Relaxed structures from a DFT study of HfBr4 adsorbed on bare RuO2(110)

They can include metastable forms and reference structures, such as a clean host or a free molecule. Learned potentials proposed many of the starting structures, and made any amorphous part.

A slab (Br4HfO72Ru36, net moment 8.6 μB), relaxed in r2SCAN+rVV10 with the first 36 atoms held:
113
Lattice="11.253 0 0 -4.1649 10.4539 0 0 0 30" pbc="T T F"
O 0 0 5
O 8.683 1.742 5
O 6.114 3.484 5
O 3.544 5.227 5
O 0.975 6.969 5
O -1.594 8.711 5
O 2.367 0.725 6.229
Ru 4.341 0.871 6.229
Ru 9.967 0.871 6.229
O 6.316 1.017 6.229
O -0.202 2.467 6.229
Ru 1.772 2.613 6.229
Ru 7.398 2.613 6.229
O 3.747 2.759 6.229
O 8.481 4.21 6.229
Ru -0.797 4.356 6.229
Ru 4.829 4.356 6.229
O 1.177 4.501 6.229
O 5.911 5.952 6.229
Ru 2.26 6.098 6.229
Ru 7.886 6.098 6.229
O -1.392 6.244 6.229
O 3.342 7.694 6.229
Ru -0.31 7.84 6.229
Ru 5.316 7.84 6.229
O 7.29 7.986 6.229
O 0.773 9.436 6.229
Ru -2.879 9.582 6.229
Ru 2.747 9.582 6.229
O 4.721 9.728 6.229
O 0 0 7.457
O 8.683 1.742 7.457
O 6.114 3.484 7.457
O 3.544 5.227 7.457
O 0.975 6.969 7.457
O -1.594 8.711 7.457
O 4.346 0.867 8.102
O 1.766 2.618 8.104
O -0.802 4.357 8.112
O 7.89 6.094 8.11
O 5.317 7.839 8.108
O 2.747 9.582 8.104
Ru 3.056 1.742 9.313
Ru 0.474 3.492 9.344
Ru 6.612 6.959 9.336
Ru 4.017 8.721 9.34
Ru 1.48 10.443 9.344
O 1.975 0.146 9.377
O 6.711 1.593 9.377
Ru 8.687 1.742 9.398
O -0.594 1.888 9.38
O 4.135 3.339 9.364
Ru 6.111 3.485 9.395
O 8.088 3.631 9.38
O 1.566 5.081 9.385
Ru 3.544 5.226 9.414
Ru 9.169 5.226 9.358
O 5.519 5.372 9.375
O -1.003 6.821 9.377
Ru 0.972 6.969 9.416
O 2.947 7.116 9.386
O 7.686 8.561 9.38
Ru -1.593 8.71 9.414
O 0.383 8.858 9.376
O 5.114 10.306 9.372
Ru -4.165 10.452 9.414
O 5.315 7.846 10.546
O 4.342 0.873 10.551
O 1.781 2.615 10.558
O -0.808 4.357 10.612
O 7.89 6.09 10.611
O 2.749 9.582 10.616
O 8.7 1.732 11.308
O 6.092 3.492 11.306
O 0.961 6.969 11.33
O -1.593 8.707 11.331
O -4.155 10.449 11.35
O 3.547 5.22 11.352
Ru 4.332 0.863 12.398
Ru 1.796 2.612 12.409
Ru 5.305 7.862 12.39
O 6.28 1.006 12.533
O -0.159 2.466 12.542
Ru 7.354 2.554 12.485
Ru -0.764 4.357 12.527
O 5.891 5.991 12.54
Ru 7.873 6.129 12.526
O 2.39 0.739 12.621
Ru 10.005 0.873 12.608
O 3.767 2.749 12.632
Ru 4.827 4.388 12.627
O 1.191 4.484 12.568
O -1.405 6.227 12.611
O 3.358 7.708 12.581
O 7.265 7.993 12.568
O 0.759 9.457 12.574
Ru 2.746 9.581 12.596
O 4.736 9.739 12.586
O 8.478 4.208 12.693
Ru 2.252 6.113 12.653
Ru -0.319 7.836 12.662
Ru -2.866 9.572 12.674
O 3.529 5.247 13.742
O 0.046 -0.001 13.751
O 8.704 1.87 13.847
O 0.96 6.975 13.768
O -1.594 8.7 13.791
O 6.222 3.545 13.869
Hf 8.007 3.494 14.852
Br 2.724 9.623 15.011
Br -0.648 4.206 15.104
Br 7.693 6.174 15.101
Br 7.463 2.703 17.128

A slab (Br4HfO72Ru36, net moment 8.6 μB), relaxed in r2SCAN+rVV10 with the first 36 atoms held:
113
Lattice="11.253 0 0 -4.1649 10.4539 0 0 0 30" pbc="T T F"
O 0 0 5
O 8.683 1.742 5
O 6.114 3.484 5
O 3.544 5.227 5
O 0.975 6.969 5
O -1.594 8.711 5
O 2.367 0.725 6.229
Ru 4.341 0.871 6.229
Ru 9.967 0.871 6.229
O 6.316 1.017 6.229
O -0.202 2.467 6.229
Ru 1.772 2.613 6.229
Ru 7.398 2.613 6.229
O 3.747 2.759 6.229
O 8.481 4.21 6.229
Ru -0.797 4.356 6.229
Ru 4.829 4.356 6.229
O 1.177 4.501 6.229
O 5.911 5.952 6.229
Ru 2.26 6.098 6.229
Ru 7.886 6.098 6.229
O -1.392 6.244 6.229
O 3.342 7.694 6.229
Ru -0.31 7.84 6.229
Ru 5.316 7.84 6.229
O 7.29 7.986 6.229
O 0.773 9.436 6.229
Ru -2.879 9.582 6.229
Ru 2.747 9.582 6.229
O 4.721 9.728 6.229
O 0 0 7.457
O 8.683 1.742 7.457
O 6.114 3.484 7.457
O 3.544 5.227 7.457
O 0.975 6.969 7.457
O -1.594 8.711 7.457
O 4.348 0.871 8.102
O 1.768 2.621 8.104
O -0.8 4.361 8.112
O 7.892 6.098 8.11
O 5.319 7.843 8.108
O 2.749 9.585 8.104
Ru 3.059 1.747 9.313
Ru 0.477 3.497 9.344
Ru 6.614 6.964 9.336
Ru 4.019 8.726 9.34
Ru 1.482 10.448 9.344
Ru 0.003 0.003 9.414
O 1.978 0.151 9.375
O 6.714 1.599 9.378
Ru 8.69 1.747 9.398
O -0.591 1.893 9.378
O 4.138 3.344 9.366
Ru 6.114 3.49 9.395
O 8.091 3.636 9.378
O 1.569 5.086 9.387
Ru -2.081 5.231 9.358
Ru 3.547 5.231 9.414
O 5.522 5.377 9.373
O -1 6.825 9.378
Ru 0.975 6.974 9.416
O 2.949 7.121 9.385
O 7.689 8.566 9.382
Ru -1.591 8.715 9.414
O 0.386 8.863 9.374
O 5.117 10.311 9.374
O 5.318 7.852 10.546
O 4.345 0.879 10.551
O 1.784 2.621 10.558
O -0.805 4.363 10.612
O 7.893 6.096 10.611
O 2.752 9.588 10.616
O 0.015 0.004 11.349
O 8.705 1.742 11.308
O 6.097 3.502 11.306
O 0.966 6.978 11.33
O -1.587 8.717 11.331
O 3.552 5.23 11.352
Ru 4.337 0.873 12.398
Ru 1.802 2.623 12.409
Ru 5.31 7.873 12.39
O 6.285 1.016 12.532
O -0.153 2.476 12.543
Ru 7.359 2.564 12.485
Ru -0.759 4.367 12.527
O 5.896 6.001 12.54
Ru 7.878 6.139 12.526
O 2.396 0.75 12.622
Ru 10.01 0.883 12.608
O 3.773 2.76 12.631
Ru 4.832 4.398 12.627
O 1.196 4.494 12.567
O -1.399 6.237 12.61
O 3.363 7.718 12.582
O 7.27 8.004 12.567
O 0.764 9.467 12.575
Ru 2.751 9.591 12.596
O 4.741 9.749 12.585
O 8.483 4.218 12.693
Ru 2.258 6.123 12.653
Ru -0.313 7.846 12.662
Ru -2.86 9.582 12.674
O 3.534 5.256 13.742
O 0.052 0.009 13.751
O 8.71 1.881 13.847
O 0.966 6.986 13.768
O -1.589 8.71 13.791
O 6.227 3.555 13.869
Hf 8.012 3.505 14.852
Br 2.73 9.634 15.011
Br -0.642 4.218 15.104
Br 7.698 6.185 15.101
Br 7.473 2.711 17.128

A slab (Br4HfO72Ru36, net moment 8.6 μB), relaxed in r2SCAN+rVV10 with the first 36 atoms held:
113
Lattice="11.253 0 0 -4.1649 10.4539 0 0 0 30" pbc="T T F"
O 0 0 5
O 8.683 1.742 5
O 6.114 3.484 5
O 3.544 5.227 5
O 0.975 6.969 5
O -1.594 8.711 5
O 2.367 0.725 6.229
Ru 4.341 0.871 6.229
Ru 9.967 0.871 6.229
O 6.316 1.017 6.229
O -0.202 2.467 6.229
Ru 1.772 2.613 6.229
Ru 7.398 2.613 6.229
O 3.747 2.759 6.229
O 8.481 4.21 6.229
Ru -0.797 4.356 6.229
Ru 4.829 4.356 6.229
O 1.177 4.501 6.229
O 5.911 5.952 6.229
Ru 2.26 6.098 6.229
Ru 7.886 6.098 6.229
O -1.392 6.244 6.229
O 3.342 7.694 6.229
Ru -0.31 7.84 6.229
Ru 5.316 7.84 6.229
O 7.29 7.986 6.229
O 0.773 9.436 6.229
Ru -2.879 9.582 6.229
Ru 2.747 9.582 6.229
O 4.721 9.728 6.229
O 0 0 7.457
O 8.683 1.742 7.457
O 6.114 3.484 7.457
O 3.544 5.227 7.457
O 0.975 6.969 7.457
O -1.594 8.711 7.457
O 4.34 0.871 8.108
O 1.767 2.615 8.11
O -0.794 4.352 8.112
O 7.892 6.094 8.104
O 5.311 7.843 8.102
O 2.746 9.582 8.104
Ru 3.044 1.748 9.336
Ru -2.071 5.217 9.344
Ru 6.602 6.969 9.313
Ru 4.015 8.724 9.343
Ru 1.477 10.444 9.339
O 1.974 0.146 9.375
O 6.707 1.596 9.372
Ru 8.682 1.745 9.398
O -0.594 1.888 9.38
O 4.135 3.339 9.38
Ru 0.487 3.483 9.358
Ru 6.113 3.484 9.414
O 8.088 3.632 9.38
O 1.569 5.077 9.376
Ru 3.543 5.228 9.414
O 5.519 5.373 9.378
O -0.998 6.82 9.385
Ru 0.976 6.966 9.416
O 2.949 7.119 9.376
O 7.686 8.562 9.364
Ru -1.595 8.711 9.415
O 0.382 8.855 9.386
O 5.111 10.309 9.376
Ru -4.163 10.452 9.395
O 4.348 0.873 10.546
O 1.763 2.614 10.611
O -0.792 4.347 10.612
O 7.884 6.107 10.558
O 5.319 7.843 10.551
O 2.746 9.585 10.616
O 8.668 1.753 11.308
O 3.54 5.227 11.331
O 0.979 6.956 11.33
O -4.149 10.436 11.306
O 6.106 3.49 11.35
O -1.602 8.711 11.352
Ru 4.367 0.869 12.39
Ru 7.876 6.12 12.409
Ru 5.312 7.828 12.398
O 2.412 0.72 12.539
Ru 9.929 0.807 12.485
Ru 1.806 2.613 12.526
O 8.464 4.25 12.543
Ru -0.808 4.387 12.526
O 4.724 9.691 12.534
O 6.322 1.034 12.589
Ru 7.387 2.647 12.609
O 3.763 2.738 12.569
O 1.166 4.484 12.611
O 5.916 5.979 12.62
O -1.414 6.25 12.569
O 3.366 7.689 12.571
O 7.274 8.002 12.633
O 0.778 9.456 12.581
Ru -2.848 9.592 12.627
Ru 2.745 9.581 12.595
O -0.203 2.463 12.691
Ru 4.814 4.365 12.674
Ru 2.258 6.088 12.662
Ru -0.294 7.839 12.653
O -1.57 8.705 13.742
O 8.796 1.809 13.848
O 6.096 3.528 13.751
O 3.533 5.224 13.791
O 0.986 6.957 13.769
O 0.017 0.123 13.869
Hf -0.689 1.763 14.852
Br 2.796 9.566 15.009
Br 1.916 2.463 15.101
Br -0.991 4.439 15.104
Br 10.037 0.966 17.13

A slab (Br4HfO72Ru36, net moment 4.7 μB), relaxed in rev-vdW-DF2 with the first 36 atoms held:
113
Lattice="11.316 0 0 -4.1882 10.5124 0 0 0 30.168" pbc="T T F"
O 0 0 5.028
O 8.732 1.752 5.028
O 6.148 3.503 5.028
O 3.564 5.256 5.028
O 0.981 7.008 5.028
O -1.603 8.76 5.028
O 2.38 0.729 6.264
Ru 4.365 0.876 6.264
Ru 10.023 0.876 6.264
O 6.351 1.023 6.264
O -0.203 2.481 6.264
Ru 1.782 2.628 6.264
Ru 7.439 2.628 6.264
O 3.768 2.775 6.264
O 8.528 4.234 6.264
Ru -0.802 4.38 6.264
Ru 4.856 4.38 6.264
O 1.184 4.526 6.264
O 5.944 5.985 6.264
Ru 2.273 6.132 6.264
Ru 7.93 6.132 6.264
O -1.4 6.279 6.264
O 3.361 7.737 6.264
Ru -0.312 7.884 6.264
Ru 5.346 7.884 6.264
O 7.331 8.031 6.264
O 0.777 9.489 6.264
Ru -2.895 9.636 6.264
Ru 2.762 9.636 6.264
O 4.747 9.783 6.264
O 0 0 7.499
O 8.732 1.752 7.499
O 6.148 3.503 7.499
O 3.564 5.256 7.499
O 0.981 7.008 7.499
O -1.603 8.76 7.499
O 4.367 0.877 8.157
O 1.779 2.633 8.163
O -0.805 4.384 8.165
O 7.931 6.133 8.17
O 5.35 7.882 8.165
O 2.767 9.633 8.163
Ru 0.005 0 9.436
Ru 5.657 -0.001 9.371
O 1.986 0.139 9.422
O 6.748 1.615 9.423
Ru 3.078 1.755 9.371
Ru 8.729 1.754 9.436
O -0.604 1.897 9.425
O 4.171 3.366 9.43
Ru 0.476 3.517 9.39
O 8.129 3.647 9.423
O 1.583 5.12 9.432
Ru -2.084 5.252 9.392
O 5.545 5.396 9.432
O -0.999 6.87 9.432
Ru 6.63 7.015 9.393
O 2.963 7.147 9.431
O 7.733 8.62 9.423
Ru 4.07 8.75 9.39
O 0.375 8.9 9.429
O 5.15 10.37 9.426
Ru 6.149 3.508 9.457
Ru 3.564 5.257 9.455
Ru 0.982 7.01 9.455
Ru -1.602 8.759 9.457
O 4.367 0.877 10.609
O 1.789 2.636 10.589
O -0.797 4.406 10.645
O 7.931 6.134 10.608
O 5.344 7.861 10.645
O 2.757 9.631 10.589
O 8.69 1.783 11.354
O 6.139 3.529 11.405
O 3.573 5.258 11.386
O 0.974 7.01 11.386
O -1.591 8.739 11.405
O -4.143 10.485 11.354
Ru 4.368 0.878 12.491
Ru 10.025 0.878 12.539
O -0.183 2.462 12.487
Ru 1.785 2.629 12.461
Ru 7.932 6.134 12.488
Ru 2.763 9.64 12.461
O 4.73 9.806 12.487
O 2.394 0.756 12.611
O 6.342 1 12.612
O 3.752 2.753 12.643
Ru -0.802 4.343 12.607
O 8.529 4.251 12.616
O 1.179 4.492 12.629
O 3.368 7.777 12.629
Ru 5.349 7.926 12.608
O 7.335 8.018 12.616
O 0.796 9.515 12.644
Ru 7.429 2.637 12.667
Ru 4.852 4.407 12.712
O 5.973 6.034 12.688
Ru 2.274 6.134 12.706
O -1.426 6.235 12.687
Ru -0.304 7.861 12.712
Ru -2.881 9.631 12.667
O 6.132 3.494 13.75
O -1.584 8.776 13.75
O 3.569 5.283 13.804
O 0.978 6.985 13.805
O -0.012 0.059 13.857
O 8.749 1.699 13.859
Br -0.766 3.811 15.117
Br 5.315 8.459 15.114
Hf 10.036 0.89 15.286
Br 8.143 0.721 16.934
Br 0.639 1.047 16.908

A slab (Br4HfO72Ru36, net moment 6.9 μB), relaxed in vdW-DF2 with the first 36 atoms held:
113
Lattice="11.6063 0 0 -4.2956 10.7821 0 0 0 30.942" pbc="T T F"
O 0 0 5.157
O 8.956 1.797 5.157
O 6.306 3.593 5.157
O 3.655 5.391 5.157
O 1.006 7.188 5.157
O -1.644 8.985 5.157
O 2.441 0.748 6.425
Ru 4.477 0.898 6.425
Ru 10.28 0.898 6.425
O 6.514 1.049 6.425
O -0.208 2.545 6.425
Ru 1.828 2.695 6.425
Ru 7.63 2.695 6.425
O 3.865 2.846 6.425
O 8.747 4.342 6.425
Ru -0.822 4.493 6.425
Ru 4.981 4.493 6.425
O 1.214 4.642 6.425
O 6.097 6.139 6.425
Ru 2.331 6.29 6.425
Ru 8.134 6.29 6.425
O -1.436 6.44 6.425
O 3.447 7.936 6.425
Ru -0.32 8.086 6.425
Ru 5.483 8.086 6.425
O 7.519 8.237 6.425
O 0.797 9.732 6.425
Ru -2.969 9.883 6.425
Ru 2.833 9.883 6.425
O 4.869 10.034 6.425
O 0 0 7.691
O 8.956 1.797 7.691
O 6.306 3.593 7.691
O 3.655 5.391 7.691
O 1.006 7.188 7.691
O -1.644 8.985 7.691
O 4.472 0.899 8.372
O 1.825 2.696 8.382
O -0.82 4.489 8.38
O 8.135 6.286 8.376
O 5.482 8.084 8.374
O 2.832 9.88 8.371
Ru 5.801 -0.001 9.611
Ru 3.139 1.804 9.638
Ru -2.136 5.381 9.63
Ru 6.794 7.197 9.633
Ru 4.175 8.974 9.638
O 2.033 0.146 9.672
O 6.917 1.65 9.655
Ru 8.951 1.798 9.678
O -0.618 1.944 9.671
O 4.27 3.449 9.678
Ru 0.5 3.592 9.653
Ru 6.305 3.593 9.696
O 8.34 3.739 9.666
O 1.619 5.242 9.673
Ru 3.653 5.391 9.696
O 5.687 5.538 9.677
O -1.026 7.038 9.673
Ru 1.007 7.186 9.694
O 3.042 7.334 9.672
O 7.927 8.837 9.661
Ru -1.646 8.983 9.697
O 0.388 9.13 9.672
O 5.279 10.633 9.666
Ru -4.292 10.78 9.679
O 4.484 0.901 10.882
O 1.815 2.697 10.927
O -0.818 4.482 10.929
O 8.132 6.298 10.869
O 5.486 8.089 10.929
O 2.84 9.886 10.877
O 8.924 1.806 11.646
O -4.277 10.761 11.649
O 6.309 3.591 11.689
O 3.649 5.389 11.669
O 1.004 7.184 11.671
O -1.64 8.98 11.687
Ru 10.233 0.835 12.849
Ru 4.498 0.9 12.801
Ru 8.125 6.312 12.779
Ru 2.827 9.875 12.793
O 2.481 0.76 12.917
Ru 1.863 2.696 12.91
O 3.877 2.822 12.933
O 8.742 4.386 12.92
Ru -0.836 4.526 12.915
O 6.123 6.159 12.943
O -1.469 6.443 12.938
O 3.439 7.964 12.946
O 4.836 10.014 12.904
O 6.532 1.026 12.99
Ru 7.631 2.727 13.016
Ru 4.978 4.505 13.011
O 1.196 4.618 12.985
Ru 2.32 6.284 13.038
Ru -0.308 8.08 13.033
Ru 5.482 8.085 12.976
O 7.52 8.24 12.962
O 0.82 9.759 12.97
Ru -2.938 9.888 12.995
O -0.214 2.543 13.066
O 6.307 3.602 14.112
O 3.648 5.399 14.134
O -1.614 9.002 14.112
O 1.004 7.182 14.166
O -0.006 0.134 14.269
O 9.078 1.843 14.296
Hf 10.889 1.785 15.311
Br 5.445 8.084 15.479
Br 1.961 2.517 15.587
Br -1.029 4.544 15.59
Br 10.314 0.932 17.613

A slab (Br4HfO72Ru36, net moment 5 μB), relaxed in rev-vdW-DF2 with the first 36 atoms held:
113
Lattice="11.316 0 0 -4.1882 10.5124 0 0 0 30.168" pbc="T T F"
O 0 0 5.028
O 8.732 1.752 5.028
O 6.148 3.503 5.028
O 3.564 5.256 5.028
O 0.981 7.008 5.028
O -1.603 8.76 5.028
O 2.38 0.729 6.264
Ru 4.365 0.876 6.264
Ru 10.023 0.876 6.264
O 6.351 1.023 6.264
O -0.203 2.481 6.264
Ru 1.782 2.628 6.264
Ru 7.439 2.628 6.264
O 3.768 2.775 6.264
O 8.528 4.234 6.264
Ru -0.802 4.38 6.264
Ru 4.856 4.38 6.264
O 1.184 4.526 6.264
O 5.944 5.985 6.264
Ru 2.273 6.132 6.264
Ru 7.93 6.132 6.264
O -1.4 6.279 6.264
O 3.361 7.737 6.264
Ru -0.312 7.884 6.264
Ru 5.346 7.884 6.264
O 7.331 8.031 6.264
O 0.777 9.489 6.264
Ru -2.895 9.636 6.264
Ru 2.762 9.636 6.264
O 4.747 9.783 6.264
O 0 0 7.499
O 8.732 1.752 7.499
O 6.148 3.503 7.499
O 3.564 5.256 7.499
O 0.981 7.008 7.499
O -1.603 8.76 7.499
O 4.366 0.873 8.161
O 1.775 2.631 8.163
O -0.805 4.382 8.171
O 7.933 6.129 8.169
O 5.348 7.881 8.167
O 2.761 9.634 8.162
O 1.98 0.14 9.429
O 6.753 1.61 9.423
Ru 3.073 1.752 9.367
Ru 8.735 1.752 9.436
O -0.603 1.891 9.43
O 4.163 3.365 9.414
Ru 0.478 3.512 9.392
Ru 6.145 3.505 9.437
O 8.128 3.645 9.427
O 1.582 5.119 9.433
Ru 9.22 5.255 9.403
O 5.545 5.394 9.425
O -1.002 6.867 9.43
Ru 6.65 6.999 9.386
O 2.959 7.149 9.434
O 7.734 8.619 9.43
Ru -1.601 8.76 9.45
Ru 4.042 8.77 9.386
O 0.379 8.901 9.428
O 5.148 10.371 9.418
Ru 1.486 10.503 9.39
Ru 3.563 5.257 9.453
Ru 0.978 7.01 9.45
Ru -4.188 10.511 9.453
O 4.374 0.88 10.594
O 1.789 2.632 10.6
O -0.812 4.382 10.643
O 7.934 6.124 10.644
O 5.346 7.893 10.587
O 2.766 9.64 10.646
O 8.757 1.731 11.36
O 6.114 3.517 11.361
O 3.561 5.259 11.4
O 0.976 7.005 11.378
O -1.607 8.759 11.381
O -4.18 10.504 11.399
Ru 4.362 0.867 12.469
Ru 1.804 2.63 12.477
Ru 7.398 2.569 12.539
Ru 5.337 7.908 12.459
O 2.402 0.754 12.636
O 6.317 0.999 12.576
O -0.162 2.498 12.579
Ru -0.77 4.381 12.581
O 1.194 4.503 12.598
O 5.94 6.032 12.579
Ru 7.916 6.165 12.585
O -1.419 6.253 12.647
O 3.384 7.76 12.605
O 7.299 8.034 12.601
O 0.772 9.512 12.596
Ru 2.757 9.636 12.633
O 4.741 9.787 12.626
Ru 10.051 0.885 12.662
O 3.787 2.754 12.654
O 8.526 4.234 12.695
Ru 4.861 4.411 12.672
Ru 2.267 6.146 12.683
Ru -0.323 7.876 12.698
Ru -2.884 9.627 12.695
O 0.03 0.029 13.748
O 3.567 5.274 13.75
O 0.98 7.016 13.779
O -1.604 8.757 13.802
O 8.763 1.878 13.894
O 6.257 3.578 13.91
Hf 8.057 3.526 14.892
Br 2.715 9.634 15.071
Br -0.65 4.236 15.163
Br 7.744 6.213 15.163
Br 7.486 2.705 17.161

A slab (Br4HfO72Ru36, net moment 6.9 μB), relaxed in vdW-DF2 with the first 36 atoms held:
113
Lattice="11.6063 0 0 -4.2956 10.7821 0 0 0 30.942" pbc="T T F"
O 0 0 5.157
O 8.956 1.797 5.157
O 6.306 3.593 5.157
O 3.655 5.391 5.157
O 1.006 7.188 5.157
O -1.644 8.985 5.157
O 2.441 0.748 6.425
Ru 4.477 0.898 6.425
Ru 10.28 0.898 6.425
O 6.514 1.049 6.425
O -0.208 2.545 6.425
Ru 1.828 2.695 6.425
Ru 7.63 2.695 6.425
O 3.865 2.846 6.425
O 8.747 4.342 6.425
Ru -0.822 4.493 6.425
Ru 4.981 4.493 6.425
O 1.214 4.642 6.425
O 6.097 6.139 6.425
Ru 2.331 6.29 6.425
Ru 8.134 6.29 6.425
O -1.436 6.44 6.425
O 3.447 7.936 6.425
Ru -0.32 8.086 6.425
Ru 5.483 8.086 6.425
O 7.519 8.237 6.425
O 0.797 9.732 6.425
Ru -2.969 9.883 6.425
Ru 2.833 9.883 6.425
O 4.869 10.034 6.425
O 0 0 7.691
O 8.956 1.797 7.691
O 6.306 3.593 7.691
O 3.655 5.391 7.691
O 1.006 7.188 7.691
O -1.644 8.985 7.691
O 4.478 0.896 8.37
O 1.822 2.698 8.372
O -0.825 4.494 8.382
O 8.137 6.288 8.38
O 5.486 8.084 8.376
O 2.833 9.882 8.374
Ru 3.152 1.798 9.611
Ru 0.49 3.603 9.638
Ru 6.821 7.18 9.63
Ru 4.145 8.996 9.633
Ru 1.526 10.773 9.638
Ru 0.001 0 9.697
O 2.034 0.147 9.671
O 6.925 1.649 9.666
Ru 8.96 1.797 9.679
O -0.617 1.944 9.671
O 4.268 3.449 9.656
Ru 6.302 3.597 9.678
O 8.34 3.743 9.67
O 1.621 5.248 9.678
Ru 3.656 5.392 9.696
Ru 9.458 5.39 9.652
O 5.691 5.537 9.666
O -1.03 7.041 9.674
Ru 1.004 7.19 9.696
O 3.038 7.336 9.677
O 7.932 8.837 9.674
Ru -1.642 8.985 9.695
O 0.393 9.133 9.671
O 5.278 10.635 9.662
O 4.487 0.903 10.876
O 1.835 2.701 10.882
O -0.834 4.495 10.928
O 8.139 6.281 10.929
O 5.483 8.097 10.869
O 2.838 9.888 10.929
O 8.977 1.78 11.649
O 6.277 3.606 11.646
O 3.661 5.392 11.689
O 1.001 7.19 11.669
O -1.644 8.985 11.671
O -4.288 10.781 11.687
Ru 4.475 0.894 12.792
Ru 7.585 2.635 12.849
Ru 1.851 2.701 12.8
Ru 5.477 8.113 12.779
O 6.484 1.033 12.903
O -0.166 2.562 12.918
Ru -0.784 4.498 12.91
O 1.229 4.624 12.932
O 6.094 6.188 12.92
Ru 8.122 6.328 12.915
O 3.476 7.96 12.944
O 7.49 8.244 12.937
O 0.792 9.765 12.946
O 2.468 0.778 12.97
Ru 10.317 0.907 12.996
O 3.885 2.827 12.989
Ru 4.984 4.529 13.016
Ru 2.33 6.307 13.012
O -1.451 6.419 12.984
Ru -0.327 8.085 13.039
Ru -2.956 9.881 13.032
Ru 2.834 9.886 12.976
O 4.872 10.041 12.962
O 8.745 4.344 13.072
O 0.033 0.021 14.112
O 3.659 5.403 14.112
O 1.001 7.201 14.135
O -1.643 8.982 14.165
O 8.953 1.935 14.271
O 6.431 3.643 14.295
Hf 8.244 3.589 15.31
Br 2.797 9.884 15.479
Br -0.685 4.319 15.588
Br 7.928 6.348 15.59
Br 7.669 2.741 17.615
